Relaxed structures from a DFT study of interstitial H in amorphous Ga2O3

They can include metastable forms and reference structures, such as a clean host or a free molecule. Learned potentials proposed many of the starting structures, and made any amorphous part.

A periodic cell (Ga72HO108, charge +1), relaxed in r2SCAN:
181
Lattice="12.8193 0 0 0 12.8193 0 0 0 12.8193" pbc="T T T"
Ga 8.387 9.277 0.141
O 12.122 9.562 0.105
O 3.88 7.911 0.176
O 10.636 2.323 0.288
Ga 11.493 3.966 0.38
O 2.89 12.646 0.359
O 8.055 3.772 0.534
Ga 6.546 1.758 0.637
O 5.823 0.055 0.698
Ga 1.65 1.134 0.693
O 1.755 9.903 0.677
Ga 1.844 4.569 0.798
O 8.217 11.02 0.782
Ga 4.816 6.411 0.894
O 10.527 12.219 0.871
Ga 3.175 11.02 1.165
O 0.124 0.317 1.441
O 2.041 2.779 1.431
O 6.571 5.574 1.372
O 0.923 7.345 1.355
O 8.802 7.902 1.363
Ga 10.579 6.995 1.49
Ga 11.214 1.124 1.578
O 10.824 5.161 1.729
Ga 0.19 9.117 1.739
O 3.565 5.415 1.77
O 5.757 7.909 1.985
Ga 7.369 7.052 2.123
O 4.849 10.749 2.093
Ga 9.144 11.985 2.189
Ga 7.282 4.006 2.287
O 6.568 2.307 2.376
O 12.006 2.851 2.408
O 1.017 4.885 2.505
O 11.46 8.186 2.538
H 2.429 8.514 2.529
Ga 5.606 12.425 2.585
O 9.871 0.791 2.947
O 4.346 1.015 2.864
O 12.45 10.513 2.862
Ga 1.043 2.98 3.021
O 2.408 11.384 3.014
Ga 0.545 12.15 3.036
Ga 5.47 9.36 3.1
O 7.385 12.223 3.095
Ga 1.286 6.569 3.233
O 1.743 8.61 3.205
O 8.799 3.97 3.345
Ga 10.749 3.958 3.325
O 1.596 1.036 3.462
Ga 4 5.121 3.542
O 9.521 10.739 3.536
Ga 5.089 2.567 3.591
O 5.747 4.405 3.62
O 7.875 6.672 3.834
Ga 10.982 9.572 3.782
Ga 3.185 0.085 4.048
O 3.412 3.442 4.122
O 7.066 9.442 4.051
O 2.857 6.33 4.342
O 4.219 9.096 4.402
Ga 2.471 9.82 4.408
O 12.402 0.033 4.543
Ga 7.908 11.063 4.5
O 4.861 12.075 4.559
Ga 8.649 5.203 4.693
O 10.506 5.403 4.656
Ga 9.697 1.26 4.756
O 10.887 2.72 4.854
O 0.906 3.112 4.907
O 0.377 6.864 4.934
Ga 8.151 8.168 4.914
O 9.978 8.258 4.882
Ga 0.802 1.235 5.294
O 5.699 2.057 5.294
O 1.534 10.952 5.367
O 11.632 10.047 5.517
Ga 5.853 0.277 5.716
Ga 2.518 3.567 5.74
O 2.509 0.611 5.799
O 8.384 2.081 5.785
Ga 11.626 6.352 5.768
Ga 11.728 11.837 5.909
O 7.413 12.162 5.908
O 10.044 12.604 5.937
O 7.571 4.911 6.097
Ga 1.888 6.802 6.141
O 2.479 8.584 6.222
Ga 4.322 8.668 6.219
Ga 6.548 3.334 6.311
O 8.598 9.94 6.322
Ga 11.591 3.22 6.47
O 7.309 7.637 6.491
Ga 10.397 9.188 6.614
O 12.335 4.868 6.723
O 2.364 5.092 6.801
O 12.762 1.839 6.917
O 5.512 9.878 6.889
O 5.213 4.534 7.023
Ga 6.338 6.081 7.069
Ga 1.487 10.741 7.135
O 3.209 2.688 7.229
O 10.889 7.419 7.165
O 4.793 7.248 7.296
Ga 8.808 11.761 7.274
O 5.003 0.264 7.418
O 0.064 12.007 7.366
Ga 3.187 0.831 7.507
Ga 7.222 9.273 7.468
Ga 8.835 2.103 7.565
O 10.344 3.125 7.884
O 3.106 11.275 7.929
O 7.215 2.85 8.003
O 0.943 6.899 7.997
O 10.409 10.557 7.997
Ga 5.286 11.365 7.982
Ga 3.636 4.226 8.246
Ga 0.598 5.091 8.29
O 8.941 0.447 8.369
O 7.231 11.104 8.372
O 0.594 9.846 8.52
Ga 0.129 1.161 8.615
O 6.718 5.822 8.902
Ga 10.902 6.803 8.914
Ga 11.971 11.053 8.928
O 1.962 0.806 8.974
Ga 4.264 7.405 9.074
O 2.88 8.597 9.226
O 7.541 8.77 9.235
Ga 6.643 3.975 9.322
O 1.735 4.069 9.286
O 11.752 5.204 9.3
Ga 0.945 8.2 9.322
O 11.678 0.062 9.37
O 3.646 5.747 9.422
O 4.878 3.394 9.591
Ga 3.161 10.361 9.557
Ga 10.92 3.55 9.722
O 4.997 10.606 9.667
O 12.492 2.574 9.804
O 9.318 6.682 9.796
Ga 9.997 0.512 9.878
O 11.877 8.04 9.887
Ga 7.287 7.142 10.111
Ga 6.885 10.316 10.13
O 9.707 2.231 10.349
O 5.384 7.83 10.444
O 2.05 11.235 10.735
Ga 2.332 0.237 10.763
O 7.636 3.859 10.825
O 4.18 0.611 10.867
Ga 1.102 3.175 10.894
O 12.131 10.797 10.855
Ga 4.465 2.436 11.12
Ga 3.556 5.148 11.143
O 6.714 11.909 11.106
O 9.553 12.077 11.109
O 1.235 8.443 11.252
O 2.953 3.427 11.543
Ga 9.5 5.964 11.476
O 10.345 4.346 11.593
Ga 11.33 8.485 11.576
O 1.262 1.383 11.677
O 7.732 6.414 11.807
O 9.794 9.532 11.815
Ga 0.864 10.207 11.821
O 6.896 9.268 11.88
Ga 9.061 2.782 12.045
Ga 5.061 8.9 11.96
Ga 5.054 12.166 11.98
O 5.111 5.546 12.057
O 2.247 5.836 12.248
Ga 10.815 11.138 12.195
Ga 8.095 12.29 12.232
Ga 6.782 4.693 12.271
O 4.262 10.536 12.292
O 5.603 2.911 12.438
O 0.344 4.031 12.451
O 10.787 6.947 12.458
O 8.111 1.23 12.646
Ga 2.034 7.608 12.711

A periodic cell (Ga72HO108, charge +1), relaxed in HSE06:
181
Lattice="12.8193 0 0 0 12.8193 0 0 0 12.8193" pbc="T T T"
Ga 8.385 9.291 0.138
O 12.136 9.549 0.092
O 3.888 7.896 0.163
O 10.624 2.34 0.3
Ga 11.48 3.979 0.373
O 2.88 12.644 0.376
O 8.039 3.773 0.525
Ga 6.542 1.762 0.633
O 5.815 0.063 0.697
Ga 1.643 1.131 0.691
O 1.755 9.908 0.681
Ga 1.831 4.566 0.805
O 8.226 11.033 0.77
Ga 4.817 6.401 0.894
O 10.53 12.226 0.861
Ga 3.168 11.024 1.176
O 2.02 2.777 1.429
O 6.575 5.59 1.37
O 0.944 7.356 1.368
O 8.785 7.906 1.351
O 0.119 0.334 1.456
Ga 10.562 7.003 1.483
Ga 11.21 1.133 1.577
O 10.824 5.173 1.725
Ga 0.185 9.117 1.734
O 3.567 5.413 1.769
O 5.745 7.915 2
Ga 7.357 7.067 2.129
O 4.838 10.756 2.108
Ga 9.15 11.988 2.181
Ga 7.276 4.015 2.278
O 6.565 2.318 2.365
O 11.994 2.861 2.417
O 1.021 4.885 2.508
O 11.444 8.197 2.521
H 2.402 8.518 2.533
Ga 5.604 12.431 2.582
O 9.881 0.785 2.947
O 4.354 1.021 2.875
O 12.448 10.513 2.853
Ga 1.024 2.975 3.018
O 2.401 11.387 3.029
Ga 0.546 12.148 3.037
Ga 5.46 9.365 3.109
O 7.386 12.226 3.08
Ga 1.294 6.564 3.239
O 1.735 8.608 3.222
O 8.795 3.997 3.332
Ga 10.74 3.968 3.326
O 1.599 1.037 3.465
Ga 3.998 5.113 3.534
O 9.513 10.741 3.524
Ga 5.102 2.569 3.598
O 5.745 4.408 3.604
O 7.879 6.691 3.833
Ga 10.975 9.577 3.774
Ga 3.188 0.086 4.043
O 3.433 3.444 4.141
O 7.059 9.453 4.055
O 2.86 6.321 4.335
O 4.221 9.105 4.417
Ga 2.468 9.802 4.426
Ga 7.903 11.074 4.482
O 12.42 0.024 4.552
O 4.868 12.09 4.555
Ga 8.643 5.219 4.685
O 10.5 5.403 4.667
Ga 9.711 1.257 4.755
O 10.886 2.726 4.856
O 0.92 3.103 4.904
O 0.381 6.838 4.94
Ga 8.142 8.183 4.918
O 9.963 8.276 4.879
Ga 0.814 1.231 5.292
O 5.721 2.059 5.296
O 1.536 10.926 5.388
O 11.621 10.05 5.505
Ga 5.858 0.277 5.716
Ga 2.521 3.572 5.74
O 2.513 0.603 5.799
O 8.399 2.074 5.779
Ga 11.635 6.332 5.781
Ga 11.731 11.832 5.908
O 7.416 12.158 5.899
O 10.05 12.598 5.929
O 7.561 4.917 6.081
Ga 1.889 6.788 6.14
O 2.494 8.551 6.218
Ga 4.328 8.657 6.227
Ga 6.548 3.342 6.316
O 8.598 9.939 6.337
Ga 11.597 3.207 6.472
O 7.302 7.643 6.489
Ga 10.398 9.187 6.604
O 12.342 4.852 6.732
O 2.377 5.092 6.8
O 12.769 1.83 6.913
O 5.506 9.871 6.904
O 5.222 4.534 7.037
Ga 6.345 6.082 7.075
O 3.203 2.692 7.23
O 10.896 7.418 7.159
Ga 1.487 10.76 7.153
O 4.806 7.247 7.31
Ga 8.808 11.756 7.264
O 4.995 0.253 7.41
O 0.055 12.002 7.369
Ga 3.19 0.841 7.501
Ga 7.218 9.277 7.471
Ga 8.839 2.096 7.553
O 10.351 3.107 7.883
O 3.108 11.264 7.941
O 7.229 2.857 7.995
O 0.941 6.893 8.007
O 10.42 10.553 7.989
Ga 5.28 11.361 7.987
Ga 3.639 4.227 8.248
Ga 0.587 5.093 8.306
O 8.952 0.443 8.357
O 7.223 11.106 8.372
O 0.6 9.852 8.533
Ga 0.131 1.159 8.613
O 6.734 5.817 8.9
Ga 10.904 6.813 8.912
Ga 11.969 11.052 8.931
O 1.964 0.794 8.966
Ga 4.261 7.397 9.08
O 2.883 8.591 9.226
O 7.53 8.774 9.236
Ga 6.642 3.969 9.315
O 1.728 4.081 9.295
O 11.734 5.203 9.291
Ga 0.948 8.202 9.322
O 11.681 0.062 9.366
O 3.659 5.736 9.434
O 4.883 3.38 9.582
Ga 3.16 10.352 9.562
Ga 10.923 3.542 9.716
O 4.992 10.608 9.672
O 12.5 2.576 9.796
O 9.325 6.702 9.794
Ga 10 0.514 9.868
O 11.885 8.033 9.899
Ga 7.283 7.144 10.105
Ga 6.874 10.315 10.127
O 9.722 2.227 10.357
O 5.383 7.832 10.443
O 2.06 11.23 10.744
Ga 2.332 0.233 10.756
O 7.63 3.847 10.817
O 4.174 0.607 10.881
Ga 1.102 3.174 10.897
O 12.137 10.807 10.861
Ga 4.467 2.431 11.112
O 6.712 11.9 11.113
O 9.555 12.088 11.103
Ga 3.551 5.141 11.152
O 1.254 8.44 11.252
O 2.956 3.419 11.53
Ga 9.495 5.965 11.462
O 10.338 4.351 11.589
Ga 11.322 8.487 11.577
O 1.269 1.38 11.672
O 7.728 6.399 11.785
O 9.803 9.544 11.827
Ga 0.869 10.196 11.82
O 6.897 9.266 11.879
Ga 9.055 2.784 12.042
Ga 5.063 8.9 11.96
Ga 5.056 12.162 11.986
O 5.107 5.532 12.062
Ga 10.815 11.149 12.185
Ga 8.098 12.298 12.22
Ga 6.779 4.688 12.257
O 2.246 5.826 12.259
O 4.272 10.533 12.306
O 5.604 2.901 12.424
O 0.336 4.029 12.451
O 10.764 6.955 12.454
O 8.104 1.233 12.638
Ga 2.04 7.601 12.714

A periodic cell (Ga72HO108, charge -1), relaxed in r2SCAN:
181
Lattice="12.8193 0 0 0 12.8193 0 0 0 12.8193" pbc="T T T"
O 3.815 7.95 0.114
Ga 8.293 9.39 0.118
O 12.046 9.685 0.112
O 10.637 2.303 0.293
Ga 11.521 3.907 0.333
O 2.856 12.669 0.333
O 8.081 3.807 0.547
O 5.779 0.092 0.691
Ga 1.653 1.177 0.706
Ga 6.524 1.782 0.653
O 1.712 9.936 0.657
O 8.161 11.157 0.72
Ga 1.873 4.635 0.872
Ga 4.763 6.479 0.913
O 10.517 12.251 0.892
O 0.533 7.334 1.017
Ga 3.167 11.014 1.107
O 0.13 0.348 1.427
O 6.564 5.571 1.387
Ga 11.524 6.844 1.356
O 8.607 8.189 1.396
O 2.048 2.827 1.463
Ga 11.213 1.121 1.601
O 11.04 5.108 1.705
O 3.58 5.441 1.836
Ga 0.239 9.18 1.782
Ga 7.373 7.104 2.039
O 5.655 7.841 2.037
O 4.832 10.749 2.081
Ga 9.105 12.013 2.168
Ga 7.324 4.042 2.307
O 6.586 2.339 2.385
O 12.061 2.809 2.466
O 11.503 8.215 2.548
O 1.06 5.006 2.57
Ga 5.592 12.415 2.572
O 12.41 10.584 2.85
O 4.348 1.013 2.885
O 2.388 11.384 2.933
O 9.862 0.81 2.96
O 1.599 8.464 3.032
Ga 0.528 12.179 3.024
Ga 1.078 2.998 3.062
Ga 5.385 9.329 3.089
O 7.363 12.243 3.087
O 8.882 4.018 3.326
Ga 10.831 3.964 3.358
Ga 1.441 6.637 3.411
O 1.615 1.026 3.465
O 9.482 10.762 3.511
Ga 5.108 2.56 3.614
Ga 4.082 5.148 3.598
O 5.798 4.39 3.676
Ga 10.924 9.552 3.73
O 7.832 6.653 3.78
Ga 3.187 0.029 4.055
O 3.432 3.462 4.128
O 6.971 9.463 4.065
Ga 2.347 9.735 4.102
O 4.105 9.073 4.362
O 2.999 6.358 4.467
Ga 7.875 11.063 4.485
O 12.414 0.027 4.564
O 4.865 12.054 4.557
Ga 8.734 5.277 4.665
O 10.6 5.405 4.694
Ga 9.739 1.243 4.775
Ga 8.076 8.157 4.833
O 9.881 8.292 4.839
O 10.928 2.703 4.888
O 0.94 3.099 4.939
O 0.437 6.774 5.011
Ga 0.828 1.206 5.31
O 5.727 2.041 5.309
O 1.595 10.833 5.267
O 11.608 9.993 5.46
Ga 5.838 0.254 5.737
O 2.515 0.556 5.797
O 8.412 2.086 5.779
Ga 2.549 3.589 5.761
Ga 11.734 6.264 5.914
Ga 11.756 11.771 5.906
O 7.433 12.198 5.884
O 10.083 12.595 5.955
O 7.646 4.93 6.067
Ga 4.268 8.671 6.171
Ga 6.638 3.336 6.271
Ga 1.896 6.787 6.256
O 8.577 9.982 6.322
O 2.455 8.577 6.386
Ga 11.648 3.166 6.508
O 7.311 7.644 6.454
Ga 10.355 9.157 6.563
O 12.4 4.776 6.835
O 2.495 5.093 6.837
O 5.487 9.864 6.825
O 12.805 1.765 6.942
O 5.283 4.509 6.998
Ga 6.367 6.078 7.035
Ga 1.526 10.426 7.021
O 10.778 7.371 7.148
O 3.232 2.655 7.218
O 4.81 7.243 7.251
Ga 8.808 11.74 7.262
O 0.138 11.784 7.303
O 4.968 0.218 7.424
Ga 7.191 9.28 7.433
Ga 3.167 0.803 7.505
Ga 8.855 2.068 7.562
O 0.728 6.931 7.756
O 10.378 3.055 7.895
O 3.091 11.169 7.874
O 7.268 2.868 7.994
O 10.447 10.515 7.966
Ga 5.149 11.289 7.969
Ga 3.676 4.202 8.225
O 7.16 11.1 8.339
O 8.932 0.418 8.375
Ga 0.566 5.22 8.505
O 0.721 9.731 8.611
Ga 0.177 1.229 8.686
O 6.742 5.826 8.878
Ga 10.814 6.878 8.942
Ga 12.061 10.982 8.871
O 1.986 0.796 8.999
Ga 4.306 7.367 9.037
O 11.704 0.057 9.222
O 7.508 8.767 9.197
O 1.722 4.016 9.264
Ga 6.666 3.984 9.309
O 11.625 5.244 9.317
O 2.897 8.478 9.298
O 3.708 5.696 9.415
Ga 0.937 7.963 9.419
O 4.921 3.346 9.55
Ga 3.005 10.277 9.51
Ga 10.889 3.57 9.721
O 4.908 10.551 9.676
Ga 10.068 0.531 9.83
O 12.468 2.598 9.873
O 9.265 6.7 9.873
O 11.758 8.147 9.875
H 1.057 6.425 10.043
Ga 7.3 7.144 10.112
Ga 6.826 10.329 10.082
O 9.704 2.239 10.346
O 5.402 7.775 10.434
O 2.054 11.265 10.742
Ga 2.37 0.245 10.812
O 7.612 3.877 10.847
O 12.117 10.898 10.826
O 4.203 0.65 10.88
Ga 1.137 3.209 10.911
O 6.704 11.968 11.033
Ga 4.492 2.476 11.116
O 9.601 12.167 11.109
Ga 3.543 5.207 11.162
O 1.194 8.587 11.263
O 2.984 3.468 11.538
O 10.327 4.365 11.626
Ga 9.489 6.009 11.576
Ga 11.256 8.57 11.582
O 1.286 1.425 11.682
O 7.704 6.433 11.845
O 6.821 9.358 11.814
O 9.72 9.615 11.78
Ga 0.801 10.296 11.819
Ga 4.997 8.92 11.874
Ga 9.04 2.817 12.036
Ga 5.079 12.178 11.953
O 5.089 5.579 12.096
Ga 8.097 12.366 12.142
Ga 10.806 11.169 12.212
Ga 6.768 4.731 12.313
O 2.28 5.872 12.326
O 4.256 10.573 12.296
O 5.591 2.954 12.468
O 0.386 4.055 12.469
O 10.789 7.008 12.47
O 8.073 1.285 12.617
Ga 1.945 7.667 12.649

A periodic cell (Ga72HO108, charge -1), relaxed in HSE06:
181
Lattice="12.8193 0 0 0 12.8193 0 0 0 12.8193" pbc="T T T"
O 3.816 7.939 0.104
Ga 8.281 9.411 0.113
O 12.047 9.682 0.098
O 10.63 2.319 0.304
Ga 11.515 3.918 0.323
O 2.862 12.675 0.357
O 8.07 3.811 0.538
Ga 6.524 1.787 0.647
O 5.777 0.099 0.69
Ga 1.651 1.175 0.702
O 1.7 9.961 0.666
O 8.168 11.176 0.707
Ga 1.869 4.633 0.88
Ga 4.762 6.474 0.913
O 10.521 12.257 0.885
O 0.524 7.351 0.995
Ga 3.162 11.021 1.112
O 0.128 0.365 1.44
O 6.571 5.587 1.383
Ga 11.527 6.85 1.35
O 8.567 8.209 1.387
O 2.03 2.826 1.464
Ga 11.209 1.127 1.597
O 11.06 5.114 1.703
O 3.585 5.431 1.83
Ga 0.238 9.181 1.777
Ga 7.355 7.119 2.05
O 5.633 7.839 2.056
O 4.821 10.754 2.094
Ga 9.113 12.014 2.161
Ga 7.321 4.051 2.296
O 6.588 2.35 2.373
O 12.05 2.815 2.48
O 11.496 8.222 2.537
O 1.069 5.014 2.574
Ga 5.593 12.419 2.566
O 12.412 10.584 2.845
O 4.363 1.02 2.894
O 9.873 0.801 2.962
O 1.587 8.454 3.037
O 2.384 11.386 2.953
Ga 0.528 12.178 3.024
Ga 1.06 2.991 3.058
Ga 5.37 9.331 3.101
O 7.363 12.242 3.074
O 8.882 4.043 3.311
Ga 10.824 3.973 3.358
Ga 1.452 6.631 3.434
O 1.618 1.026 3.467
O 9.473 10.758 3.5
Ga 5.128 2.562 3.62
Ga 4.085 5.14 3.587
O 5.801 4.394 3.658
Ga 10.918 9.553 3.724
O 7.836 6.671 3.782
Ga 3.193 0.038 4.047
O 3.459 3.462 4.143
O 6.962 9.469 4.07
Ga 2.336 9.731 4.101
O 4.093 9.08 4.373
O 3.011 6.348 4.463
Ga 7.869 11.068 4.467
O 12.431 0.021 4.571
O 4.871 12.068 4.553
Ga 8.729 5.289 4.657
O 10.594 5.404 4.702
Ga 9.755 1.237 4.776
Ga 8.069 8.169 4.842
O 9.871 8.302 4.841
O 10.928 2.707 4.89
O 0.96 3.092 4.934
O 0.442 6.756 5.028
Ga 0.839 1.204 5.306
O 5.751 2.041 5.312
O 1.573 10.793 5.282
O 11.592 9.995 5.451
Ga 5.844 0.252 5.737
O 2.518 0.548 5.793
O 8.429 2.077 5.778
Ga 2.559 3.596 5.757
Ga 11.734 6.253 5.922
Ga 11.765 11.763 5.905
O 7.436 12.191 5.875
O 10.092 12.588 5.949
O 7.639 4.933 6.053
Ga 4.263 8.661 6.178
Ga 6.644 3.341 6.279
Ga 1.889 6.779 6.278
O 8.576 9.977 6.336
O 2.461 8.552 6.404
Ga 11.651 3.156 6.509
O 7.308 7.649 6.456
Ga 10.354 9.157 6.56
O 12.396 4.766 6.841
O 2.511 5.093 6.834
O 5.478 9.854 6.833
O 12.812 1.761 6.936
O 5.296 4.508 7.011
Ga 6.374 6.08 7.041
Ga 1.524 10.415 7.033
O 3.232 2.661 7.216
O 10.789 7.374 7.15
O 4.822 7.243 7.261
Ga 8.809 11.735 7.252
O 0.133 11.769 7.309
O 4.957 0.202 7.413
Ga 7.184 9.284 7.436
Ga 3.171 0.815 7.494
Ga 8.861 2.06 7.554
O 0.726 6.915 7.776
O 10.386 3.036 7.894
O 3.088 11.146 7.881
O 7.286 2.875 7.99
O 10.453 10.508 7.963
Ga 5.133 11.278 7.97
Ga 3.686 4.205 8.223
O 7.146 11.1 8.337
O 8.941 0.411 8.366
Ga 0.551 5.212 8.516
O 0.719 9.724 8.62
Ga 0.178 1.224 8.678
O 6.758 5.821 8.876
Ga 10.82 6.886 8.946
Ga 12.06 10.978 8.873
O 1.988 0.79 8.984
Ga 4.305 7.361 9.041
O 11.706 0.057 9.217
O 7.494 8.772 9.197
O 1.719 4.032 9.276
Ga 6.67 3.981 9.304
O 11.612 5.241 9.312
O 2.898 8.471 9.296
O 3.724 5.687 9.424
Ga 0.94 7.959 9.432
O 4.93 3.337 9.543
Ga 2.996 10.266 9.517
Ga 10.896 3.56 9.714
O 4.899 10.549 9.679
Ga 10.072 0.53 9.823
O 12.481 2.599 9.86
O 9.272 6.72 9.873
O 11.763 8.138 9.898
H 1.046 6.425 10.07
Ga 7.298 7.148 10.105
Ga 6.809 10.331 10.078
O 9.721 2.236 10.351
O 5.4 7.777 10.434
O 2.061 11.268 10.747
Ga 2.37 0.245 10.793
O 7.611 3.871 10.842
O 12.123 10.915 10.83
O 4.197 0.649 10.89
Ga 1.14 3.208 10.914
O 6.698 11.964 11.037
Ga 4.496 2.471 11.107
O 9.602 12.178 11.106
Ga 3.544 5.197 11.167
O 1.23 8.602 11.263
O 2.99 3.46 11.525
O 10.324 4.37 11.624
Ga 9.485 6.01 11.566
Ga 11.237 8.57 11.591
O 1.297 1.42 11.676
O 7.702 6.423 11.824
O 6.812 9.365 11.81
O 9.717 9.628 11.788
Ga 0.801 10.296 11.819
Ga 4.992 8.92 11.872
Ga 9.036 2.822 12.031
Ga 5.076 12.178 11.959
O 5.087 5.571 12.101
Ga 8.097 12.377 12.128
Ga 10.806 11.175 12.205
Ga 6.767 4.732 12.303
O 2.281 5.859 12.332
O 4.261 10.573 12.309
O 5.595 2.948 12.454
O 0.384 4.047 12.469
O 10.764 7.015 12.479
O 8.067 1.293 12.604
Ga 1.945 7.653 12.639

A periodic cell (Ga72HO108, charge -1), relaxed in r2SCAN:
181
Lattice="12.8193 0 0 0 12.8193 0 0 0 12.8193" pbc="T T T"
O 3.977 7.919 0.056
Ga 8.319 9.406 0.116
O 12.137 9.488 0.074
O 10.633 2.293 0.252
H 12.509 6.278 0.311
O 2.823 12.686 0.256
Ga 11.5 3.921 0.362
O 8.045 3.805 0.5
Ga 6.508 1.755 0.613
O 1.758 9.947 0.623
O 5.749 0.076 0.664
Ga 1.634 1.21 0.699
O 8.149 11.177 0.698
O 10.527 12.228 0.845
Ga 1.817 4.678 0.881
Ga 4.791 6.409 0.896
Ga 3.184 11.048 1.059
O 6.57 5.588 1.33
Ga 11.361 6.714 1.268
O 0.117 0.351 1.387
O 1.284 7.435 1.446
O 2.035 2.841 1.466
O 8.465 8.335 1.519
Ga 11.205 1.116 1.561
O 10.769 4.996 1.731
O 3.565 5.381 1.774
Ga 0.329 9.12 1.825
Ga 7.319 7.115 2.062
O 4.824 10.732 2.061
Ga 9.115 11.98 2.143
O 5.571 7.752 2.158
O 6.519 2.342 2.33
Ga 7.274 4.035 2.261
O 12.024 2.791 2.44
O 11.553 8.107 2.456
O 1.016 4.992 2.592
Ga 5.57 12.41 2.562
O 12.34 10.599 2.726
O 9.848 0.781 2.92
O 4.311 0.999 2.872
O 2.369 11.408 2.877
Ga 1.034 3.05 3.049
Ga 0.499 12.177 2.964
Ga 5.371 9.315 3.094
O 7.351 12.229 3.065
Ga 10.732 3.903 3.325
Ga 1.409 6.767 3.309
O 8.77 3.917 3.354
O 1.585 1.019 3.453
O 1.264 8.666 3.484
O 9.487 10.718 3.48
Ga 5.045 2.574 3.565
O 5.733 4.404 3.612
Ga 4.005 5.169 3.567
Ga 10.968 9.506 3.651
O 7.842 6.64 3.771
Ga 3.147 0.03 4.077
O 3.391 3.481 4.136
O 6.96 9.444 4.074
Ga 2.378 9.868 4.138
O 2.949 6.419 4.411
O 4.086 9.111 4.373
Ga 7.874 11.041 4.445
O 12.407 0.002 4.531
O 4.846 12.053 4.537
Ga 8.651 5.217 4.643
Ga 9.689 1.218 4.735
O 10.509 5.345 4.685
Ga 8.114 8.151 4.807
O 9.937 8.248 4.815
O 10.888 2.664 4.858
O 0.888 3.099 4.933
O 0.408 6.725 5.06
Ga 0.802 1.206 5.276
O 5.688 2.049 5.26
O 1.86 11.067 5.333
O 11.644 9.989 5.406
Ga 5.837 0.265 5.686
O 8.373 2.054 5.75
O 2.542 0.723 5.792
Ga 2.506 3.552 5.761
Ga 11.636 6.269 5.813
Ga 11.733 11.766 5.867
O 7.412 12.17 5.85
O 10.057 12.571 5.906
O 7.574 4.909 6.053
Ga 1.86 6.811 6.247
Ga 4.218 8.701 6.171
Ga 6.554 3.336 6.251
O 8.597 9.952 6.274
O 7.301 7.633 6.416
O 2.397 8.611 6.425
Ga 11.601 3.152 6.471
Ga 10.393 9.161 6.523
O 12.323 4.791 6.791
O 2.373 5.083 6.832
O 5.474 9.857 6.843
O 12.778 1.777 6.926
O 5.205 4.533 6.947
Ga 6.318 6.09 6.982
Ga 1.561 10.534 7.031
O 4.756 7.247 7.213
O 10.869 7.399 7.157
Ga 8.805 11.744 7.217
O 3.19 2.695 7.271
O 0.126 11.838 7.262
O 4.987 0.253 7.391
Ga 7.201 9.27 7.383
Ga 3.172 0.825 7.526
Ga 8.821 2.089 7.525
O 10.337 3.088 7.87
O 10.448 10.53 7.924
O 3.12 11.232 7.917
Ga 5.21 11.334 7.937
O 7.213 2.857 7.955
O 0.909 6.861 8.082
Ga 3.675 4.247 8.207
O 8.939 0.433 8.326
O 7.206 11.108 8.291
Ga 0.552 5.062 8.353
O 0.626 9.783 8.529
Ga 0.193 1.212 8.658
O 6.707 5.824 8.813
Ga 12.03 11.035 8.85
Ga 10.863 6.839 8.938
O 1.987 0.785 9.022
Ga 4.263 7.389 9.004
O 7.566 8.776 9.142
O 11.705 0.063 9.22
Ga 6.665 3.993 9.277
O 1.707 4.083 9.345
O 11.699 5.224 9.32
O 2.9 8.571 9.262
O 3.661 5.731 9.401
Ga 0.936 8.171 9.386
O 4.911 3.389 9.533
Ga 3.146 10.346 9.553
Ga 10.889 3.574 9.714
O 5.003 10.606 9.655
Ga 10.059 0.557 9.787
O 12.466 2.592 9.816
O 9.266 6.65 9.785
Ga 7.28 7.149 10.024
O 11.827 8.03 9.977
Ga 6.92 10.343 10.04
O 9.696 2.248 10.322
O 5.413 7.822 10.341
O 2.048 11.207 10.732
O 4.207 0.601 10.823
O 7.647 3.89 10.786
O 12.163 10.882 10.827
Ga 2.357 0.195 10.887
Ga 1.104 3.169 10.922
O 6.779 11.982 10.991
Ga 4.48 2.428 11.05
Ga 3.512 5.13 11.128
O 9.639 12.178 11.062
O 1.282 8.43 11.246
O 2.973 3.388 11.504
Ga 9.368 5.942 11.5
O 10.332 4.372 11.597
Ga 11.162 8.469 11.644
O 1.229 1.391 11.671
O 7.596 6.414 11.736
Ga 5.083 8.928 11.821
O 6.891 9.36 11.752
O 9.742 9.676 11.779
Ga 0.816 10.17 11.803
Ga 5.146 12.163 11.887
Ga 9.053 2.809 12.029
O 5.053 5.514 12.054
Ga 8.16 12.373 12.121
Ga 6.732 4.692 12.239
O 2.232 5.842 12.24
O 4.298 10.571 12.239
Ga 10.853 11.182 12.16
O 5.618 2.905 12.367
O 0.368 3.978 12.483
O 8.082 1.281 12.609
O 10.287 7.131 12.554
Ga 2.133 7.648 12.691
